Relaxed structures from a DFT study of the etch step (*Si)3SiF + HF(g) + H2O(g) → (*Si)2SiF2 + *SiH + H2O(g) (HF breaking the Si-Si back bond, with H2O as the proton's relay) on Si(111), with one H on each top Si atom

They can include metastable forms and reference structures, such as a clean host or a free molecule. Learned potentials proposed many of the starting structures, and made any amorphous part.

A slab (F2H20OSi54), relaxed in r2SCAN+rVV10 with the first 27 atoms held:
77
Lattice="11.531 0 0 -5.7655 9.9861 0 0 0 27.5" pbc="T T F"
H 1.922 1.11 6
H 5.765 1.11 6
H 9.609 1.11 6
H 0 4.438 6
H 3.844 4.438 6
H 7.687 4.438 6
H -1.922 7.767 6
H 1.922 7.767 6
H 5.766 7.767 6
Si 1.922 1.11 7.496
Si 5.765 1.11 7.496
Si 9.609 1.11 7.496
Si 0 4.438 7.496
Si 3.844 4.438 7.496
Si 7.687 4.438 7.496
Si -1.922 7.767 7.496
Si 1.922 7.767 7.496
Si 5.766 7.767 7.496
Si 0 0 8.28
Si 3.844 0 8.28
Si 7.687 0 8.28
Si -1.922 3.329 8.28
Si 1.922 3.329 8.28
Si 5.766 3.329 8.28
Si -3.844 6.657 8.28
Si 0 6.657 8.28
Si 3.844 6.657 8.28
Si 3.844 0 10.629
Si -1.922 3.328 10.629
Si 1.92 3.326 10.627
Si 5.769 3.327 10.627
Si -3.84 6.662 10.628
Si -0.004 6.659 10.628
Si 3.843 6.668 10.63
Si 1.926 9.985 10.632
Si 5.76 9.984 10.632
Si -0.001 2.219 11.416
Si 3.845 2.223 11.414
Si 7.689 2.218 11.417
Si -1.922 5.546 11.421
Si 1.923 5.547 11.401
Si 5.765 5.548 11.4
Si -3.844 8.88 11.418
Si 0.002 8.878 11.417
Si 3.843 8.879 11.446
Si 1.907 5.558 13.749
Si 5.781 5.559 13.749
Si -0.005 2.217 13.765
Si 3.845 2.206 13.77
Si 7.694 2.218 13.766
Si -1.922 5.549 13.773
Si -3.843 8.877 13.768
Si -0.001 8.878 13.768
Si 3.841 8.881 13.811
Si 1.915 1.11 14.536
Si 5.775 1.109 14.537
Si 0 4.433 14.53
Si 3.845 4.446 14.462
Si 7.688 4.435 14.531
Si -1.921 7.77 14.534
Si 1.911 7.765 14.543
Si 5.773 7.766 14.542
Si 9.61 1.12 14.558
H 1.915 1.109 16.03
H 5.774 1.109 16.031
H 9.613 1.174 16.046
H 0.012 4.442 16.025
H 7.676 4.441 16.027
H 1.856 7.722 16.032
H 5.82 7.724 16.031
H -1.918 7.771 16.03
F 3.852 4.478 16.107
H 3.734 5.791 17.381
F 3.841 8.925 17.353
H 3.784 8.004 17.602
O 3.676 6.479 18.06
H 4.322 6.238 18.729

A slab (F2H20OSi54), relaxed in r2SCAN+rVV10 with the first 27 atoms held:
77
Lattice="11.531 0 0 -5.7655 9.9861 0 0 0 27.5" pbc="T T F"
H 1.922 1.11 6
H 5.765 1.11 6
H 9.609 1.11 6
H 0 4.438 6
H 3.844 4.438 6
H 7.687 4.438 6
H -1.922 7.767 6
H 1.922 7.767 6
H 5.766 7.767 6
Si 1.922 1.11 7.496
Si 5.765 1.11 7.496
Si 9.609 1.11 7.496
Si 0 4.438 7.496
Si 3.844 4.438 7.496
Si 7.687 4.438 7.496
Si -1.922 7.767 7.496
Si 1.922 7.767 7.496
Si 5.766 7.767 7.496
Si 0 0 8.28
Si 3.844 0 8.28
Si 7.687 0 8.28
Si -1.922 3.329 8.28
Si 1.922 3.329 8.28
Si 5.766 3.329 8.28
Si -3.844 6.657 8.28
Si 0 6.657 8.28
Si 3.844 6.657 8.28
Si 3.845 0 10.628
Si -1.921 3.328 10.629
Si 1.92 3.326 10.627
Si 5.768 3.326 10.627
Si -3.84 6.659 10.628
Si -0.003 6.659 10.628
Si 3.844 6.667 10.631
Si 1.928 9.983 10.633
Si 5.76 9.983 10.633
Si 0 2.217 11.415
Si 3.845 2.221 11.413
Si 7.689 2.217 11.415
Si -1.921 5.546 11.418
Si 1.924 5.546 11.4
Si 5.765 5.547 11.4
Si -3.843 8.879 11.414
Si 0.002 8.878 11.416
Si 3.845 8.877 11.451
Si 1.908 5.555 13.749
Si 5.78 5.555 13.749
Si -0.005 2.215 13.764
Si 3.845 2.205 13.769
Si 7.694 2.214 13.764
Si -1.92 5.548 13.77
Si -3.841 8.876 13.763
Si 0.001 8.875 13.766
Si 3.844 8.878 13.818
Si 1.915 1.107 14.532
Si 5.775 1.106 14.533
Si 0.001 4.432 14.527
Si 3.844 4.444 14.466
Si 7.689 4.432 14.524
Si -1.92 7.768 14.528
Si 1.912 7.761 14.545
Si 5.779 7.764 14.54
Si 9.611 1.12 14.558
H 1.917 1.102 16.027
H 5.773 1.106 16.028
H 9.611 1.183 16.045
H 0.011 4.439 16.022
H 7.679 4.44 16.02
H 1.852 7.712 16.033
H 5.842 7.72 16.03
H -1.922 7.77 16.024
F 3.845 4.474 16.111
F 3.831 8.92 17.311
H 3.844 5.805 17.399
H 3.843 8.005 17.591
O 3.899 6.493 18.078
H 4.705 6.304 18.567

A slab (F2H20OSi54), relaxed in r2SCAN+rVV10 with the first 27 atoms held:
77
Lattice="11.531 0 0 -5.7655 9.9861 0 0 0 27.5" pbc="T T F"
H 1.922 1.11 6
H 5.765 1.11 6
H 9.609 1.11 6
H 0 4.438 6
H 3.844 4.438 6
H 7.687 4.438 6
H -1.922 7.767 6
H 1.922 7.767 6
H 5.766 7.767 6
Si 1.922 1.11 7.496
Si 5.765 1.11 7.496
Si 9.609 1.11 7.496
Si 0 4.438 7.496
Si 3.844 4.438 7.496
Si 7.687 4.438 7.496
Si -1.922 7.767 7.496
Si 1.922 7.767 7.496
Si 5.766 7.767 7.496
Si 0 0 8.28
Si 3.844 0 8.28
Si 7.687 0 8.28
Si -1.922 3.329 8.28
Si 1.922 3.329 8.28
Si 5.766 3.329 8.28
Si -3.844 6.657 8.28
Si 0 6.657 8.28
Si 3.844 6.657 8.28
Si 0.001 0.006 10.633
Si 7.688 0 10.629
Si -1.917 3.326 10.633
Si 1.915 3.324 10.631
Si 5.769 3.327 10.627
Si -3.842 6.657 10.628
Si -0.003 6.659 10.628
Si 3.846 6.66 10.627
Si -1.922 9.982 10.628
Si 0 2.218 11.449
Si 3.844 2.22 11.401
Si 7.69 2.218 11.416
Si -1.922 5.546 11.415
Si 1.925 5.547 11.4
Si 5.765 5.546 11.411
Si -3.845 8.875 11.416
Si 0.002 8.877 11.418
Si 3.846 8.877 11.415
Si 1.909 5.555 13.748
Si -0.002 2.218 13.816
Si 3.845 2.201 13.75
Si 7.694 2.215 13.765
Si -1.919 5.549 13.764
Si 5.781 5.553 13.766
Si -3.841 8.875 13.765
Si 0 8.876 13.77
Si 3.846 8.881 13.764
Si 1.93 1.1 14.542
Si 5.772 1.11 14.528
Si 0 4.449 14.542
Si 3.842 4.435 14.463
Si 7.697 4.431 14.531
Si -1.921 7.765 14.53
Si 1.928 7.768 14.524
Si 5.765 7.772 14.532
Si 9.602 1.102 14.556
H 1.994 1.073 16.032
H 5.758 1.116 16.024
H 9.556 1.073 16.044
H 7.699 4.436 16.026
H 0.014 4.522 16.032
H -1.922 7.763 16.025
H 1.925 7.755 16.02
H 5.768 7.768 16.026
F 3.819 4.423 16.109
F -0.053 2.23 17.347
H 2.746 3.616 17.367
H 0.788 2.606 17.6
O 2.186 3.226 18.054
H 2.092 3.909 18.723
